Relaxed structures: amorphous SiO2/HfO2 with an oxide layer of 75% Gd and 25% P

Each slab has the added oxide between SiO2 below and HfO2 above. Learned potentials melted, quenched and relaxed it. DFT then relaxed only its middle, for up to 12 steps.

A slab (Gd6Hf24O110P2Si24), relaxed in r2SCAN:
166
Lattice="10.5 0 0 0 10.5 0 0 0 30" pbc="T T F"
O 8.751 1.072 5.429
O 0.899 1.515 5.546
O 9.747 3.645 5.636
O 7.981 8.925 5.706
O 6.188 0.344 5.907
O 9.071 6.394 5.913
O 3.649 1.097 5.961
Si 9.928 2.061 6.017
Si 7.746 10.481 6.146
O 7.373 4.471 6.285
Si 8.949 4.845 6.418
Si 2.13 1.106 6.544
Si 8.864 7.868 6.588
O 10.311 8.581 6.667
Si 5.07 1.144 6.759
O 5.533 2.681 6.925
O 1.906 10.106 7.121
Si 6.373 3.944 7.436
O 9.815 1.931 7.646
O 2.064 2.247 7.678
O 8.029 0.079 7.752
O 5.334 5.141 7.777
Si 0.784 9.171 7.804
O 9.45 4.824 7.975
O 8.181 7.773 8.073
O 4.922 0.519 8.259
O 1.421 7.861 8.49
Si 9.256 0.728 8.584
O 7.304 3.575 8.729
O 10.433 10.126 8.816
O 3.167 4.187 8.926
Si 4.35 5.271 9.045
Si 2.384 2.801 9.141
O 3.718 6.763 9.125
Si 8.512 4.515 9.259
Si 2.276 7.157 9.664
Si 8.136 7.455 9.741
Si 4.412 0.712 9.819
O 7.861 5.881 9.757
O 8.697 1.287 9.927
O 3.482 1.994 9.945
O 1.095 2.797 10.092
O 1.424 5.872 10.195
O 3.386 10.027 10.263
O 5.132 4.84 10.368
O 9.358 3.962 10.471
O 9.535 7.883 10.512
O 6.95 7.907 10.834
O 5.484 1.012 10.991
O 2.7 7.838 11.098
Si 0.062 3.249 11.235
Si 8.497 1.436 11.503
Si 2.547 9.406 11.509
O 0.9 9.457 11.518
O 7.371 2.58 11.738
Si 1.565 5.6 11.794
Si 4.666 4.914 11.9
Si 10.38 8.223 11.871
O 9.937 2.025 12.08
O 8.204 0.089 12.247
Si 5.929 2.016 12.214
O 3.091 5.236 12.181
O 0.714 4.305 12.271
Si 6.768 7.112 12.288
O 5.04 3.448 12.526
O 5.441 6.189 12.458
O 0.697 6.833 12.468
O 8.039 6.262 12.698
O 3.076 9.943 12.938
O 9.635 8.497 13.263
O 6.406 8.166 13.57
O 5.983 1.374 13.665
Gd 9.292 0.02 14.113
Si 2.585 0.393 14.21
Gd 9.514 6.422 14.239
O 0.959 0.408 14.252
O 3.205 1.863 14.295
Gd 5.1 2.831 14.982
P 6.382 7.776 15.079
O 9.577 2.017 15.249
O 7.557 3.598 15.171
O 9.943 4.446 15.445
O 5.508 6.569 15.403
O 7.848 7.522 15.486
P 8.904 3.295 15.746
O 2.863 10.215 15.723
O 5.839 8.982 15.851
O 0.087 6.911 16.17
O 2.853 5.572 16.267
O 9.594 10.036 16.332
Gd 0.801 0.952 16.48
O 5.14 1.374 16.571
Hf 1.023 5.144 16.743
Hf 4.487 10.014 16.951
O 5.223 3.867 17.203
Hf 4.751 5.747 17.187
O 8.885 3.177 17.291
O 1.382 3.158 17.377
Gd 9.111 8.263 17.401
O 6.301 6.596 18.265
O 3.642 8.861 18.322
O 3.326 0.996 18.523
Hf 5.185 2.129 18.461
O 0.434 5.846 18.509
O 5.605 10.482 18.604
O 3.51 6.057 18.71
O 0.244 1.234 18.77
Gd 1.906 7.675 18.899
O 0.085 8.967 18.852
O 7.065 1.905 19.14
Hf 8.977 2.278 19.089
Hf 2.031 2.475 19.209
O 7.799 8.876 19.322
O 3.924 3.342 19.534
Hf 6.772 7.22 20.054
O 9.309 3.759 20.161
Hf 3.904 10.027 20.183
Hf 6.917 10.456 20.213
O 1.599 4.027 20.314
Hf 0.35 10.287 20.326
Hf 3.448 5.101 20.416
Hf 10.423 5.338 20.382
O 2.071 9.209 20.474
O 8.888 0.772 20.619
O 5.532 8.874 20.609
O 8.727 6.518 20.694
O 5.175 1.073 20.782
O 1.759 1.212 20.796
O 5.193 6.19 20.834
O 1.787 6.436 20.811
O 0.037 5.143 22.44
O 3.529 5.135 22.438
O 7.03 5.137 22.435
O 0.029 10.392 22.435
O 3.53 10.387 22.433
O 7.034 10.386 22.434
O 0.032 2.42 22.626
O 3.531 2.413 22.63
O 7.033 2.413 22.629
O 0.034 7.669 22.629
O 3.532 7.662 22.632
O 7.033 7.663 22.63
Hf 1.78 1.302 22.916
Hf 5.281 1.3 22.917
Hf 8.784 1.301 22.919
Hf 1.782 6.55 22.924
Hf 5.282 6.549 22.921
Hf 8.784 6.552 22.92
Hf 0.033 3.886 24.021
Hf 3.531 3.885 24.021
Hf 7.033 3.884 24.019
Hf 0.033 9.138 24.019
Hf 3.533 9.136 24.018
Hf 7.034 9.136 24.018
O 1.78 2.736 24.445
O 5.282 2.736 24.443
O 8.784 2.737 24.447
O 1.782 5.179 24.4
O 5.28 5.178 24.393
O 8.779 5.178 24.391
O 1.782 7.99 24.448
O 5.283 7.987 24.444
O 8.784 7.987 24.446
O 1.78 10.431 24.388
O 5.282 10.428 24.39
O 8.78 10.429 24.394

A slab (Gd6Hf24O110P2Si24), relaxed in r2SCAN:
166
Lattice="10.5 0 0 0 10.5 0 0 0 30" pbc="T T F"
O 8.5 3.417 5.123
O 6.526 1.433 5.641
Si 7.221 2.867 6.042
O 3.839 0.305 6.211
O 5.876 3.805 6.255
Si 9.366 3.855 6.512
Si 5.399 0.698 6.607
O 0.466 3.497 6.732
O 9.153 5.465 6.665
O 6.089 9.77 6.875
O 1.533 9.385 7.062
Si 2.679 0.043 7.358
O 8.234 2.994 7.394
O 3.312 3.668 7.355
O 7.688 7.738 7.453
O 1.906 1.447 7.59
Si 4.943 3.433 7.566
Si 1.785 3.06 7.657
O 5.182 1.82 7.798
Si 8.811 6.591 7.785
O 10.291 7.312 7.978
Si 6.584 8.789 8.042
Si 1.046 8.331 8.241
O 5.672 4.279 8.746
O 2.461 7.602 8.684
O 5.242 8.067 8.665
O 3.459 9.999 8.705
O 8.081 5.749 8.983
O 7.314 9.8 9.091
O 1.367 3.552 9.154
Si 3.756 8.474 9.236
O 0.505 9.265 9.455
Si 6.787 4.98 9.719
Si 2.167 3.753 10.536
O 3.231 2.508 10.723
O 3.045 5.144 10.671
O 5.657 5.712 10.702
Si 7.689 9.697 10.721
O 7.615 4.108 10.824
O 3.578 8.508 10.857
Si 0.214 8.949 10.994
O 9.117 8.93 11.105
O 8.017 0.641 11.461
O 1.084 7.629 11.526
O 6.512 8.999 11.512
Si 4.359 5.34 11.644
O 1.056 3.652 11.679
O 1.288 9.956 11.78
Si 2.342 8.67 11.92
O 5.491 1.922 12.227
Si 3.907 2.371 12.193
Si 7.951 4.801 12.285
O 7.906 6.373 12.367
O 4.157 3.979 12.613
O 10.058 1.661 12.758
Si 8.634 0.959 12.91
Si 0.098 3.19 12.873
O 9.31 4.154 12.851
O 4.566 6.366 12.868
O 6.707 4.22 13.249
Gd 6.369 7.658 13.15
O 3.105 1.585 13.303
Si 6.248 2.671 13.445
O 3.006 8.627 13.366
O 7.606 1.86 13.803
O 8.808 10.185 13.975
O 0.902 3.316 14.259
O 2.199 6.32 14.486
Si 2.897 7.787 14.758
O 5.406 2.671 14.851
Gd 4.825 5.183 14.95
O 6.853 9.057 15.03
O 7.006 6.444 15.198
O 4.437 7.538 15.261
P 8.162 9.761 15.337
Gd 2.9 1.985 15.395
Hf 1.237 4.909 15.457
O 9.656 5.404 15.602
O 3.086 4.081 15.667
O 1.936 8.576 15.762
Si 8.088 5.532 16.013
O 9.164 8.947 16.107
O 7.761 0.467 16.243
O 7.193 4.157 16.184
Hf 6.752 2.261 16.485
O 9.009 2.539 16.8
O 1.005 3.114 16.844
O 4.798 1.253 16.884
Gd 5.996 7.759 16.952
Gd 0.481 7.95 17.13
O 2.347 0.509 17.221
O 5.001 5.722 17.234
O 1.377 5.86 17.269
O 8.155 6.298 17.511
P 10.24 2.806 17.569
Si 3.893 0.261 17.782
O 4.455 9.237 17.972
O 6.848 2.105 18.436
O 10.454 1.587 18.531
O 7.105 9.084 18.589
Gd 8.329 0.328 18.675
O 10.077 3.952 18.693
O 2.04 8.716 18.664
O 10.164 9.481 18.81
O 3.228 3.859 19.006
Hf 1.415 0.136 19.136
Hf 1.653 5.253 19.14
Hf 4.829 5.299 19.117
O 6.777 4.654 19.256
Hf 8.592 5.55 19.333
O 3.455 0.603 19.367
O 0.051 6.604 19.478
O 5.42 7.212 19.517
O 3.084 6.439 19.746
Hf 3.648 8.404 19.781
O 8.531 1.755 20.444
Hf 6.795 2.904 20.401
Hf 6.762 8.46 20.43
O 8.273 7.073 20.479
Hf 10.109 8.322 20.494
O 1.49 1.679 20.558
Hf 3.502 2.499 20.552
Hf 10.26 2.771 20.596
O 5.268 1.72 20.679
O 4.923 4.185 20.934
O 8.666 4.244 20.934
O 1.219 4.294 20.885
O 5.023 9.369 20.931
O 1.325 9.453 20.915
O 8.499 9.562 20.903
O 3.233 3.038 22.571
O 6.73 3.042 22.574
O 10.236 3.045 22.57
O 3.235 8.289 22.562
O 6.734 8.293 22.567
O 10.234 8.295 22.571
O 3.236 0.316 22.765
O 6.736 0.321 22.76
O 10.236 0.321 22.757
O 3.234 5.563 22.759
O 6.736 5.568 22.761
O 10.233 5.572 22.768
Hf 1.485 9.703 23.049
Hf 4.986 9.703 23.049
Hf 8.486 9.704 23.049
Hf 4.984 4.449 23.052
Hf 1.481 4.453 23.053
Hf 8.485 4.455 23.055
Hf 3.236 7.037 24.146
Hf 6.735 7.039 24.15
Hf 3.235 1.787 24.155
Hf 6.736 1.786 24.155
Hf 10.236 1.788 24.151
Hf 10.235 7.042 24.156
O 1.481 3.08 24.527
O 4.98 3.082 24.531
O 8.487 3.08 24.525
O 1.487 8.332 24.522
O 4.984 8.332 24.52
O 8.484 8.334 24.523
O 1.484 0.638 24.578
O 4.988 0.64 24.576
O 8.486 0.638 24.577
O 1.487 5.891 24.579
O 4.985 5.89 24.573
O 8.483 5.892 24.584

A slab (Gd6Hf24O110P2Si24), relaxed in r2SCAN:
166
Lattice="10.5 0 0 0 10.5 0 0 0 30" pbc="T T F"
O 1.021 2.878 5.515
O 8.848 3.365 5.495
O 9.662 0.844 5.646
O 8.934 8.699 5.643
O 3.728 3.622 5.681
O 1.872 5.429 5.702
O 8.555 5.945 5.725
O 5.6 1.878 5.983
Si 10.038 2.383 6.035
O 6.349 4.383 5.977
Si 2.183 3.877 6.111
Si 7.954 4.515 6.241
O 3.03 7.819 6.329
Si 5.149 3.364 6.429
Si 9.135 7.288 6.444
Si 8.817 10.15 6.377
O 4.617 9.996 6.498
O 7.244 10.468 6.494
O 0.26 7.228 6.622
Si 1.817 6.752 6.657
Si 5.798 0.552 6.874
Si 4.233 8.568 7.164
O 5.679 7.827 7.359
O 10.024 2.492 7.663
O 2.139 3.711 7.731
O 8.223 7.359 7.803
O 8.171 4.303 7.857
O 9.385 9.998 7.878
O 4.959 3.397 8.056
O 2.187 6.271 8.168
O 5.723 0.973 8.456
Si 6.803 7.678 8.528
Si 9.48 3.697 8.605
O 0.044 4.913 8.707
O 3.749 8.803 8.678
O 1.15 9.013 8.676
Si 1.66 4.864 8.764
Si 5.375 2.361 9.239
Si 10.202 9.527 9.16
O 6.857 9.013 9.447
O 6.488 6.442 9.521
Si 2.454 8.825 9.661
O 6.594 2.986 10.137
O 9.363 3.135 10.107
O 9.322 8.458 10.05
O 10.405 0.245 10.201
O 2.172 4.52 10.24
O 4.174 2.127 10.297
O 2.377 7.441 10.51
Si 7.887 8.925 10.704
O 2.476 9.91 10.891
Si 6.301 6.535 11.123
O 4.761 6.806 11.431
O 8.093 10.37 11.406
Si 9.72 0.187 11.68
Si 9.643 3.098 11.704
Si 6.718 3.529 11.678
O 7.299 7.737 11.679
Si 1.941 4.36 11.845
O 6.649 5.139 11.787
Si 3.233 7.047 11.814
Si 4.102 2.165 11.93
O 0.34 4.131 12.119
O 10.06 1.647 12.267
O 2.818 3.089 12.332
O 8.171 3.293 12.356
O 3.985 0.657 12.489
O 5.48 2.854 12.477
O 2.513 5.761 12.476
Si 2.861 9.971 12.497
O 10.13 9.523 12.672
O 3.324 8.344 12.83
O 2.007 10.135 13.831
Gd 9.236 8.662 14.382
O 5.977 0.669 14.851
O 1.919 4.649 14.946
O 7.127 8.876 14.962
Gd 2.724 8.61 15.232
O 1.697 2.209 15.397
O 0.362 7.56 15.368
O 4.03 3.203 15.53
P 6.142 9.842 15.59
P 2.549 3.452 15.65
O 4.77 9.167 15.774
O 9.727 9.872 16.142
Gd 5.767 2.112 16.551
Gd 0.338 1.198 16.733
Gd 0.664 5.457 16.714
O 7.529 3.282 16.803
O 1.75 9.905 16.925
O 2.193 7.086 17.009
O 6.675 10.364 16.987
O 2.254 3.837 17.17
Hf 0.269 8.462 17.214
O 9.531 6.831 17.559
O 9.84 4.327 18.439
O 9.29 1.49 18.558
O 1.444 1.759 18.634
O 4.112 1.875 18.648
O 6.72 1.699 18.692
Hf 7.987 3.382 18.685
O 4.192 8.559 18.739
O 9.466 9.111 18.695
O 4.194 5.135 18.791
O 7.145 5.283 18.797
O 6.954 8.544 18.796
Hf 7.782 10.439 18.825
Hf 3.057 6.88 18.857
Gd 2.804 10.395 18.938
Hf 8.106 6.981 19.009
Hf 2.759 3.453 19.14
O 1.623 5.439 19.189
O 1.437 8.228 19.175
Hf 0.055 1.664 20.229
Hf 5.388 1.712 20.29
Hf 0.024 4.888 20.258
Hf 5.548 5.178 20.315
Hf 5.45 8.639 20.315
O 6.534 3.433 20.38
Hf 0.029 8.926 20.397
O 6.517 10.424 20.392
O 1.213 0.002 20.503
O 1.283 3.329 20.562
O 6.577 6.919 20.619
O 9.503 6.864 20.553
O 9.213 3.335 20.718
O 4.009 3.397 20.777
O 3.954 6.926 20.764
O 4.076 10.436 20.772
O 9.163 10.487 20.751
O 5.151 1.664 22.411
O 10.398 1.661 22.392
O 5.148 5.162 22.411
O 10.398 5.156 22.396
O 5.151 8.658 22.41
O 10.398 8.661 22.394
O 2.622 1.66 22.599
O 7.869 1.657 22.595
O 2.624 5.156 22.601
O 7.869 5.158 22.589
O 2.625 8.661 22.6
O 7.87 8.657 22.586
Hf 3.74 3.408 22.897
Hf 8.987 3.408 22.874
Hf 3.741 6.909 22.894
Hf 8.989 6.907 22.873
Hf 3.739 10.411 22.893
Hf 8.987 10.407 22.872
Hf 1.146 1.657 23.982
Hf 6.405 1.656 23.993
Hf 1.15 5.155 23.983
Hf 6.406 5.157 23.99
Hf 1.15 8.658 23.981
Hf 6.407 8.655 23.988
O 10.355 3.407 24.349
O 10.357 6.909 24.348
O 10.354 10.413 24.347
O 2.298 3.405 24.418
O 5.111 3.412 24.37
O 7.554 3.408 24.406
O 2.296 6.908 24.41
O 5.11 6.909 24.37
O 7.554 6.907 24.404
O 2.295 10.408 24.414
O 5.11 10.411 24.365
O 7.553 10.402 24.407

A slab (Gd6Hf24O110P2Si24), relaxed in r2SCAN:
166
Lattice="10.5 0 0 0 10.5 0 0 0 30" pbc="T T F"
O 0.058 4.29 5.314
O 0.013 8.662 5.306
O 9.067 2.102 5.422
O 8.322 10.027 5.385
O 1.52 6.485 5.556
O 8.272 7.332 5.579
O 2.578 8.879 5.645
O 6.614 1.457 5.703
O 2.605 4.09 5.679
O 8.034 4.657 5.776
Si 9.26 3.594 5.983
Si 1.286 8.006 6.034
Si 9.034 8.709 5.955
Si 8.101 0.973 6.058
Si 1.323 4.971 6.053
O 4.821 10.1 6.069
O 4.25 2.17 6.163
O 4.728 7.453 6.2
O 4.949 4.838 6.501
Si 3.943 8.838 6.496
Si 5.319 1.043 6.559
Si 3.852 3.66 6.591
Si 8.076 6.075 6.583
Si 5.199 6.271 7.206
O 6.773 6.34 7.467
O 9.481 3.463 7.6
O 1.049 8.034 7.647
O 9.126 8.83 7.58
O 8.233 0.871 7.681
O 1.112 4.947 7.681
O 9.29 6.03 7.664
O 5.707 0.946 8.149
O 3.565 8.89 8.075
O 3.523 3.583 8.151
Si 10.117 4.784 8.304
Si 10.39 8.672 8.582
O 4.507 6.543 8.653
Si 7.152 0.854 8.9
O 1.491 1.993 8.928
O 0.408 10.113 9.142
Si 3.908 7.907 9.307
Si 2.757 2.929 9.384
O 7.41 10.058 9.794
Si 0.719 0.963 9.944
O 7.377 2.136 9.897
O 10.144 4.795 9.874
O 9.887 7.922 9.962
O 2.539 7.651 10.146
O 2.214 4.181 10.262
O 5.026 8.409 10.296
O 3.645 2.058 10.413
O 9.866 1.628 10.543
Gd 6.997 8.387 10.948
Si 8.446 2.124 11.124
O 1.655 0.766 11.27
Si 9.835 4.851 11.428
O 8.654 3.751 11.614
Si 9.943 7.862 11.63
Si 2.445 7.458 11.742
Si 3.084 1.347 11.831
Si 2.192 4.456 11.829
O 9.332 6.325 11.836
O 4.313 0.294 11.963
O 2.724 5.921 12.125
O 0.95 7.902 12.188
O 0.622 4.381 12.306
O 8.898 8.858 12.311
O 3.19 3.305 12.494
O 7.931 1.61 12.579
O 3.551 8.27 12.559
O 5.685 4.535 12.685
O 6.125 9.126 12.86
Si 4.551 9.488 12.869
Si 4.46 3.916 13.515
O 2.554 1.199 13.559
Gd 7.374 3.458 13.562
Gd 7.84 10.133 14.161
O 5.275 2.698 14.292
O 4.017 9.876 14.37
O 3.595 4.819 14.476
O 8.145 5.339 14.623
P 2.943 0.414 14.819
O 7.709 1.963 15.185
O 8.133 7.852 15.296
O 1.787 10.144 15.439
O 6.116 10.388 15.643
P 7.724 6.395 15.66
O 3.625 1.227 15.924
O 6.236 6.305 15.986
O 9.142 10.349 16.051
Hf 5.777 1.907 16.155
O 10.04 3.471 16.349
Gd 4.129 5.647 16.346
O 0.322 7.453 16.425
O 3.762 7.983 16.406
Hf 9.023 1.821 16.729
Hf 0.046 5.302 16.833
O 8.566 6.173 16.994
Hf 1.893 8.714 17.002
O 1.967 5.149 17.142
Hf 5.191 9.314 17.131
O 4.651 3.319 17.179
Hf 9.211 8.603 17.16
O 7.273 2.54 17.51
O 7.205 8.892 17.707
O 5.519 0.721 18.002
O 0.275 9.613 18.107
O 3.308 9.879 18.07
Gd 3.504 1.914 18.489
O 4.056 5.73 18.524
O 2.005 7.521 18.645
O 9.025 1.17 18.672
O 1.306 1.865 18.721
O 0.006 5.241 18.828
O 5.167 8.372 19.034
Hf 6.974 1.525 19.244
Hf 2.225 5.489 19.174
O 8.986 7.696 19.16
Hf 0.264 0.61 19.657
Hf 7.069 8.353 19.657
Gd 5.383 4.667 19.761
Hf 3.32 8.576 19.803
O 5.412 2.493 19.933
Hf 8.87 5.763 19.879
O 6.963 6.339 19.895
O 2.997 3.847 20.237
O 7.85 3.851 20.341
O 1.992 10.029 20.33
O 7.154 10.291 20.271
O 3.054 6.698 20.7
O 9.315 0.997 21.404
O 1.268 1.593 21.608
O 4.169 9.219 21.608
O 0.989 4.892 21.774
O 9.216 5.899 21.837
O 9.388 8.73 21.893
O 5.799 5.113 21.953
O 6.704 8.487 22.034
Hf 2.307 3.282 22.199
Hf 7.291 3.595 22.22
Hf 2.592 10.437 22.234
Hf 7.733 10.333 22.302
O 6.596 1.673 22.375
Hf 2.199 6.544 22.456
O 1.741 8.512 22.57
O 3.62 1.833 22.726
Hf 7.87 7.016 22.982
Hf 10.29 1.518 23.144
O 3.235 4.739 23.205
O 8.924 3.013 23.266
Hf 10.079 4.826 23.362
Hf 5.079 8.653 23.437
Hf 10.463 8.796 23.603
O 7.801 5.089 23.668
O 3.782 7.066 23.663
O 1.111 0.068 23.755
Hf 5.206 1.423 23.807
O 0.887 3.206 23.787
Hf 5.089 5.326 23.768
O 0.662 6.486 23.848
O 9.113 10.474 23.81
O 6.397 10.234 23.928
O 3.884 10.215 23.967
O 6.167 7.039 24.201
O 5.536 3.373 24.282
O 8.929 7.774 24.375

A slab (Gd6Hf24O110P2Si24), relaxed in r2SCAN:
166
Lattice="10.5 0 0 0 10.5 0 0 0 29" pbc="T T F"
O 4.976 3.59 5.011
O 7.311 4.863 5.063
O 5.118 6.359 5.072
O 6.064 8.851 5.123
O 5.819 0.955 5.213
O 8.28 0.032 5.344
O 8.697 2.614 5.317
O 0.345 1.408 5.39
O 3.318 1.573 5.49
Si 5.746 4.946 5.528
O 3.46 8.271 5.726
Si 6.719 10.214 5.748
Si 4.845 2.131 5.763
O 9.864 5.05 5.821
Si 5.002 7.804 5.801
Si 9.296 1.217 5.893
Si 8.514 4.124 5.875
Si 1.825 1.175 6.067
O 1.703 10.051 6.073
O 1.164 7.209 6.278
Si 2.095 8.552 6.553
Si 0.31 5.913 6.852
O 5.679 4.941 7.16
O 5.481 2.404 7.273
O 1.847 2.175 7.355
O 7.958 3.794 7.372
O 5.318 7.782 7.401
O 6.62 9.999 7.386
O 9.252 0.925 7.523
O 1.253 4.799 7.585
Si 6.4 3.652 7.844
O 9.771 6.56 7.878
O 2.117 8.838 8.152
Si 1.799 3.466 8.334
Si 5.643 9.071 8.335
O 8.858 8.914 8.552
O 4.357 10.012 8.652
Si 8.857 0.029 8.781
O 3.261 3.803 8.954
Si 9.664 7.556 9.166
Si 2.908 9.665 9.31
O 6.519 3.808 9.444
O 7.521 0.642 9.523
O 0.92 2.852 9.589
O 6.064 8.498 9.8
O 10.044 0.273 9.85
O 2.374 0.581 9.924
O 0.599 7.506 10.019
O 8.668 7.116 10.348
O 2.943 8.468 10.383
Si 3.251 4.266 10.518
O 2.489 5.697 10.528
Si 1.627 1.836 10.689
Si 1.991 7.231 10.859
Si 7.102 0.956 11.053
Si 6.259 3.875 11.053
O 4.706 4.361 11.165
O 2.638 2.966 11.384
Si 5.906 8.743 11.419
Si 9.873 0.255 11.463
O 6.301 2.28 11.464
O 6.127 10.328 11.614
O 0.684 1.148 11.847
Si 8.729 7.78 11.838
O 9.562 9.209 11.839
O 8.53 1.119 11.874
O 7.116 4.595 12.173
O 7.128 7.979 12.169
O 4.617 8.309 12.22
O 2.158 7.329 12.489
O 9.149 6.781 12.97
Si 3.697 7.397 13.242
O 4.437 5.951 13.271
O 0.701 4.814 13.377
Gd 3.737 3.929 13.908
Gd 7.018 6.127 13.892
Gd 7.55 2.144 14.106
O 7.716 10.436 14.209
O 1.787 2.753 14.331
P 0.611 3.699 14.396
O 9.71 3.004 14.542
O 5.619 3.169 14.694
Gd 0.05 6.765 14.73
O 3.585 7.992 14.691
O 9.731 8.975 14.822
P 8.334 9.417 15.195
O 7.473 8.104 15.271
O 8.722 5.624 15.539
O 0.654 4.468 15.785
O 3.383 4.76 15.829
O 6.043 5.721 15.821
O 7.624 2.514 16.232
O 1.417 7.196 16.383
O 8.269 10.171 16.548
Gd 3.824 6.953 16.614
Hf 5.697 3.785 16.765
Hf 9.306 3.768 16.757
Hf 7.457 6.758 17.065
O 3.799 2.601 17.27
Hf 2.225 3.844 17.304
O 5.835 7.935 17.342
O 0.637 2.596 17.452
O 9.261 7.764 17.649
O 7.513 4.667 17.679
Hf 7.575 1.017 17.9
O 4.843 5.09 18.04
O 10.085 5.132 18.014
Hf 0.617 6.906 18.123
O 5.917 1.98 18.22
O 8.957 2.249 18.424
O 2.331 5.758 18.389
O 3.662 8.546 18.451
O 0.943 8.618 19.109
O 7.369 9.858 19.104
O 7.382 7.206 19.248
Hf 5.697 8.507 19.208
O 2.212 0.782 19.301
Hf 4.038 1.906 19.256
O 2.494 3.386 19.307
Hf 0.34 1.914 19.369
Hf 9.111 8.729 19.543
Gd 8.578 5.105 19.663
Hf 3.793 5.16 19.695
Hf 2.623 9.41 19.808
O 10.005 0.086 20.035
O 4.646 10.398 20.03
O 9.923 6.922 20.148
O 4.857 3.5 20.202
O 10.203 3.532 20.243
O 4.754 6.941 20.193
O 3.485 1.756 21.787
O 8.736 1.752 21.786
O 3.487 5.249 21.781
O 8.734 5.254 21.781
O 3.484 8.765 21.779
O 8.733 8.764 21.777
O 0.76 1.754 21.985
O 6.01 1.751 21.975
O 6.008 5.247 21.982
O 0.757 5.251 21.979
O 0.758 8.755 21.975
O 6.007 8.75 21.979
Hf 4.891 0.001 22.267
Hf 10.142 0.004 22.27
Hf 4.892 3.497 22.272
Hf 10.144 3.5 22.273
Hf 4.897 6.999 22.269
Hf 10.145 7.004 22.265
Hf 7.475 1.748 23.368
Hf 2.228 1.752 23.372
Hf 7.48 5.248 23.367
Hf 2.23 5.251 23.364
Hf 2.229 8.756 23.363
Hf 7.48 8.752 23.364
O 3.518 0.004 23.741
O 8.767 0 23.742
O 3.52 3.503 23.745
O 8.767 3.503 23.741
O 3.521 7.005 23.734
O 8.772 7.005 23.735
O 1.076 0.001 23.796
O 6.324 0.001 23.793
O 1.079 3.505 23.799
O 6.327 3.496 23.797
O 1.083 7.003 23.787
O 6.333 6.999 23.793
